Relaxed crystal structures

LaIr2Al9 (P6/mmm), relaxed in r2SCAN:
{"group": "P6/mmm", "cell": {"a": 8.076, "c": 3.983}, "sites": [["La", "1a", 0, 0, 0], ["Ir", "2c", "1/3", "2/3", 0], ["Al", "3f", 0.5, 0, 0], ["Al", "6m", 0.2096, 0.4192, 0.5]]}

ThCo2Be3Al6 (P6/mmm), relaxed in r2SCAN:
{"group": "P6/mmm", "cell": {"a": 7.365, "c": 3.743}, "sites": [["Th", "1a", 0, 0, 0], ["Co", "2c", "1/3", "2/3", 0], ["Be", "3f", 0.5, 0, 0], ["Al", "6m", 0.2115, 0.423, 0.5]]}

ScRu3Be2Al6 (P6/mmm), relaxed in r2SCAN:
{"group": "P6/mmm", "cell": {"a": 7.995, "c": 3.019}, "sites": [["Sc", "1a", 0, 0, 0], ["Be", "2c", "1/3", "2/3", 0], ["Ru", "3f", 0.5, 0, 0], ["Al", "6m", 0.1924, 0.3848, 0.5]]}

ScRe3Al8 (P6/mmm), relaxed in r2SCAN:
{"group": "P6/mmm", "cell": {"a": 8.75, "c": 2.76}, "sites": [["Sc", "1a", 0, 0, 0], ["Al", "2c", "1/3", "2/3", 0], ["Re", "3f", 0.5, 0, 0], ["Al", "6m", 0.1767, 0.3534, 0.5]]}

ScRe3Al6B2 (P6/mmm), relaxed in r2SCAN:
{"group": "P6/mmm", "cell": {"a": 7.804, "c": 3.179}, "sites": [["Sc", "1a", 0, 0, 0], ["B", "2c", "1/3", "2/3", 0], ["Re", "3f", 0.5, 0, 0], ["Al", "6m", 0.1958, 0.3916, 0.5]]}

HfRu3Be2Al6 (P6/mmm), relaxed in r2SCAN:
{"group": "P6/mmm", "cell": {"a": 7.993, "c": 2.997}, "sites": [["Hf", "1a", 0, 0, 0], ["Be", "2c", "1/3", "2/3", 0], ["Ru", "3f", 0.5, 0, 0], ["Al", "6m", 0.1909, 0.3818, 0.5]]}

ScRu3Be2Al6 (P6/mmm), relaxed in PBEsol:
{"group": "P6/mmm", "cell": {"a": 7.983, "c": 3.005}, "sites": [["Sc", "1a", 0, 0, 0], ["Be", "2c", "1/3", "2/3", 0], ["Ru", "3f", 0.5, 0, 0], ["Al", "6m", 0.192, 0.384, 0.5]]}

YOs3Be2Al6 (P6/mmm), relaxed in r2SCAN:
{"group": "P6/mmm", "cell": {"a": 8.048, "c": 3.098}, "sites": [["Y", "1a", 0, 0, 0], ["Be", "2c", "1/3", "2/3", 0], ["Os", "3f", 0.5, 0, 0], ["Al", "6m", 0.1955, 0.391, 0.5]]}

ScOs3Be2Al6 (P6/mmm), relaxed in r2SCAN:
{"group": "P6/mmm", "cell": {"a": 8.023, "c": 3.026}, "sites": [["Sc", "1a", 0, 0, 0], ["Be", "2c", "1/3", "2/3", 0], ["Os", "3f", 0.5, 0, 0], ["Al", "6m", 0.1918, 0.3836, 0.5]]}

ScCo3Al6Si2 (P6/mmm), relaxed in r2SCAN:
{"group": "P6/mmm", "cell": {"a": 7.987, "c": 3.014}, "sites": [["Sc", "1a", 0, 0, 0], ["Si", "2c", "1/3", "2/3", 0], ["Co", "3f", 0.5, 0, 0], ["Al", "6m", 0.1882, 0.3764, 0.5]]}

ZrNb6Al5 (P6/mmm), relaxed in r2SCAN:
{"group": "P6/mmm", "cell": {"a": 9.197, "c": 2.852}, "sites": [["Zr", "1a", 0, 0, 0], ["Al", "2c", "1/3", "2/3", 0], ["Al", "3f", 0.5, 0, 0], ["Nb", "6m", 0.1793, 0.3586, 0.5]]}

Nb3IrAl2 (P6/mmm), relaxed in r2SCAN:
{"group": "P6/mmm", "cell": {"a": 8.982, "c": 2.824}, "sites": [["Al", "1a", 0, 0, 0], ["Ir", "2c", "1/3", "2/3", 0], ["Al", "3f", 0.5, 0, 0], ["Nb", "6m", 0.1769, 0.3538, 0.5]]}

V3IrAl2 (P6/mmm), relaxed in PBEsol:
{"group": "P6/mmm", "cell": {"a": 8.454, "c": 2.67}, "sites": [["Al", "1a", 0, 0, 0], ["Ir", "2c", "1/3", "2/3", 0], ["Al", "3f", 0.5, 0, 0], ["V", "6m", 0.1711, 0.3422, 0.5]]}

Ta3IrAl2 (P6/mmm), relaxed in r2SCAN:
{"group": "P6/mmm", "cell": {"a": 8.984, "c": 2.819}, "sites": [["Al", "1a", 0, 0, 0], ["Ir", "2c", "1/3", "2/3", 0], ["Al", "3f", 0.5, 0, 0], ["Ta", "6m", 0.1776, 0.3552, 0.5]]}
